Relaxed surfaces of PbInTe2 (R-3m)

Miller indices refer to the conventional cell with roughly a = 4.5 Å, c = 21.9 Å. A slab's termination, or an adsorbate's site, needn't be the most stable one. Unless it was free, the lattice is the bulk crystal's, which may come from another functional.

A (10-14) slab (5 In, 5 Pb and 10 Te atoms), relaxed in r2SCAN+rVV10:
20
Lattice="4.4317 0 0 0 9.0437 0 0 0 27.1902" pbc="T T F"
Te 0 4.881 7.106
Te 0 0.116 7.199
Pb 2.216 2.441 7.34
In 2.216 6.968 7.467
In 0 0.169 10.311
Pb 0 4.696 10.33
Te 2.216 2.343 10.387
Te 2.216 7.046 10.425
Te 0 0.172 13.573
In 2.216 2.35 13.595
Te 0 4.528 13.617
Pb 2.216 6.872 13.595
Te 2.216 2.357 16.803
Te 2.216 6.698 16.765
Pb 0 0.004 16.86
In 0 4.531 16.879
In 2.216 6.776 19.723
Pb 2.216 2.26 19.85
Te 0 4.584 19.991
Te 0 8.863 20.084

A (10-11) slab (8 In, 8 Pb and 16 Te atoms), relaxed in r2SCAN+rVV10:
32
Lattice="7.8834 0 0 2.4914 8.5061 0 0 0 29.5509" pbc="T T F"
In 5.071 5.433 7.179
Te 7.55 7.043 8.248
Te 6.266 2.749 8.295
Pb 8.774 4.343 9.044
Pb 7.629 0.077 9.121
Te 2.667 1.509 10.046
Te 3.921 5.783 10.086
In 5.044 3.105 10.939
In 6.321 7.407 10.88
Te 7.592 4.712 11.845
Te 6.351 0.435 11.868
Pb 1.295 1.941 12.786
Pb 2.489 6.179 12.901
Te 3.895 3.471 13.746
Te 5.128 7.733 13.741
In 6.436 5.046 14.75
In 5.184 0.786 14.801
Te 7.725 2.361 15.805
Te 8.984 6.605 15.81
Pb 3.74 8.159 16.65
Pb 2.442 3.891 16.765
Te 4.028 1.121 17.706
Te 5.269 5.397 17.683
In 6.577 2.727 18.612
In 7.791 6.932 18.671
Te 7.7 0.05 19.465
Te 8.954 4.324 19.505
Pb 3.991 5.755 20.43
Pb 2.846 1.489 20.507
Te 5.354 3.084 21.256
Te 6.562 7.295 21.303
In 6.549 0.399 22.372

A (10-17) slab (12 In, 12 Pb and 24 Te atoms), relaxed in r2SCAN+rVV10:
48
Lattice="8.8635 0 0 -2.2159 11.6533 0 0 0 29.155" pbc="T T F"
In -0.006 6.901 7.128
Te 2.24 4.838 7.737
Te 6.622 4.819 7.733
Pb 0.006 2.858 8.405
Pb 4.423 2.756 8.504
Te 2.234 0.251 9.058
Te 6.632 0.315 9.084
In 2.241 10.156 9.945
Te 4.423 8 10.04
In 6.623 10.163 9.969
Te 0.002 7.985 10.143
Pb 2.241 5.692 10.734
Pb 6.621 5.682 10.724
Te 4.432 3.43 11.501
Te -0.004 3.453 11.458
In 2.198 1.313 11.995
In 6.663 1.328 12.021
Te 2.217 10.945 12.753
Te 6.641 10.95 12.789
Pb 4.436 8.573 13.144
Pb -0.005 8.575 13.267
Te 2.219 6.449 14.013
Te 6.644 6.44 14.014
In 0.009 4.352 14.532
In 4.423 4.352 14.623
Te 2.213 2.255 15.142
Te 6.651 2.264 15.141
Pb 4.437 0.129 15.888
Pb -0.004 0.131 16.011
Te -0.001 9.412 16.402
Te 4.439 9.407 16.366
In 6.632 7.376 17.134
In 2.233 7.391 17.16
Te 0 5.274 17.654
Te 4.435 5.251 17.697
Pb 2.191 3.012 18.421
Pb 6.675 3.022 18.431
Te 4.43 0.719 19.012
Te 0.009 0.704 19.115
In -0.025 10.201 19.21
In 4.457 10.194 19.186
Te 6.663 8.389 20.071
Te 2.198 8.453 20.097
Pb 4.426 5.846 20.75
Pb 0.009 5.948 20.651
Te 2.192 3.865 21.418
Te 6.673 3.884 21.422
In 4.438 1.803 22.027

A (01-15) slab (10 In, 10 Pb and 20 Te atoms), relaxed in r2SCAN+rVV10:
40
Lattice="8.8635 0 0 2.2159 9.8244 0 0 0 28.985" pbc="T T F"
Pb 0.104 0.123 7.306
Te 2.149 6.995 7.735
Te 6.592 6.121 7.792
In 2.238 3.677 8.459
Te 6.625 0.93 9.097
Te 2.287 0.556 9.322
In 6.627 3.787 9.299
Pb 4.416 7.215 9.824
Pb 8.759 7.169 9.792
Te 4.27 4.1 10.849
Te 8.999 4.206 10.816
In 8.905 0.999 11.329
In 4.456 1.072 11.545
Te 2.19 7.906 12.434
Te 6.63 7.932 12.458
Pb 6.636 4.875 13.132
Pb 2.196 4.909 13.313
Te 2.176 1.56 13.67
Te 6.716 1.588 13.671
In 4.432 8.489 14.493
In 8.863 8.489 14.493
Te 4.471 5.595 15.315
Te 8.795 5.566 15.315
Pb 4.452 2.245 15.672
Pb 8.875 2.28 15.853
Te 2.233 9.046 16.527
Te 6.673 9.073 16.551
In 2.191 6.083 17.44
In 6.606 6.155 17.656
Te 2.378 3.054 18.136
Te 6.512 2.948 18.169
Pb 4.448 9.764 19.161
Pb 8.968 9.81 19.193
In 8.884 3.368 19.686
Te 4.361 6.599 19.663
Te 8.886 6.224 19.888
In 4.409 3.477 20.527
Te 4.498 0.159 21.25
Te 8.919 1.033 21.193
Pb 6.543 7.031 21.679

A (11-26) slab (14 In, 14 Pb and 28 Te atoms), relaxed in r2SCAN+rVV10:
56
Lattice="9.0437 0 0 -4.3434 14.7248 0 0 0 27.7539" pbc="T T F"
In 0.268 2.811 7.123
Pb 4.788 2.828 7.428
Te 2.586 0.863 8.005
Te 6.987 0.88 8.12
Te 0.427 8.017 8.184
Te 5.125 7.92 8.325
Pb 2.714 6.193 9.126
In 4.969 13.435 9.061
Pb 0.414 13.472 9.143
In -1.652 6.535 9.403
Te -1.909 11.3 9.946
Te 0.001 4.118 9.974
Te 2.756 11.382 10.126
Te 4.996 3.983 10.212
In 7.098 2.025 10.898
Pb 0.452 9.45 10.932
In 4.91 9.373 10.915
Pb 2.563 2.082 10.957
Te 0.131 0.1 11.901
Te 4.873 0.113 11.883
Te 2.8 7.384 11.965
Te -2.003 7.443 12.096
Pb -1.837 12.647 12.688
In 2.717 12.719 12.852
In 4.886 5.387 12.994
Pb 0.38 5.454 12.957
Te 4.92 10.733 13.738
Te 7.103 3.413 13.819
Te 2.654 3.466 13.935
Te 0.494 10.871 14.016
Pb 0.334 1.426 14.796
In 4.871 1.493 14.76
In 2.697 8.885 14.902
Pb -1.793 8.957 15.066
Te -1.627 14.162 15.658
Te 2.614 14.22 15.789
Te 0.582 6.78 15.852
Te 4.885 6.766 15.871
Pb 7.195 4.797 16.797
In 0.504 12.232 16.839
Pb 4.962 12.155 16.822
In 2.659 4.855 16.856
Te 4.761 2.897 17.542
Te 2.658 10.222 17.627
Te 0.713 2.761 17.78
Te -1.721 10.304 17.808
In 2.366 0.345 18.351
Pb 7.044 0.687 18.628
Pb 5 8.133 18.61
In 0.445 8.17 18.692
Te 0.289 13.685 19.429
Te 2.771 6 19.634
Te 4.987 13.587 19.57
Te 7.172 6.017 19.749
Pb 4.969 4.052 20.326
In 0.446 4.069 20.631

A (21-34) slab (8 In, 8 Pb and 16 Te atoms), relaxed in r2SCAN+rVV10:
32
Lattice="7.8834 0 0 2.4914 11.4575 0 0 0 24.2989" pbc="T T F"
Te 5.284 2.287 7.202
In 3.891 5.159 7.19
Te 2.876 8.174 7.178
Pb 9.224 10.973 7.39
Te 6.427 6.457 8.546
Te 1.458 0.546 8.606
Pb 7.673 3.44 8.677
In 4.949 9.135 8.933
Pb 9.219 7.463 9.749
In 4.042 1.797 9.811
Te 7.627 10.321 9.926
Te 2.754 4.562 10.073
In 5.272 5.777 11.253
Pb 7.881 0.004 11.423
Te 6.461 2.923 11.443
Te 3.879 8.526 11.555
Te 7.742 6.947 12.744
Te 2.668 1.091 12.856
Pb 1.248 4.011 12.876
In 6.348 9.695 13.046
Te 8.866 10.911 14.226
Te 3.993 5.151 14.373
In 5.087 2.218 14.487
Pb 2.401 8.009 14.55
In 6.672 6.337 15.366
Pb 1.457 0.574 15.622
Te 7.671 3.468 15.693
Te 5.194 9.015 15.753
Pb 2.396 4.499 16.909
Te 3.845 1.727 17.097
Te 8.744 7.298 17.121
In 7.73 10.313 17.109
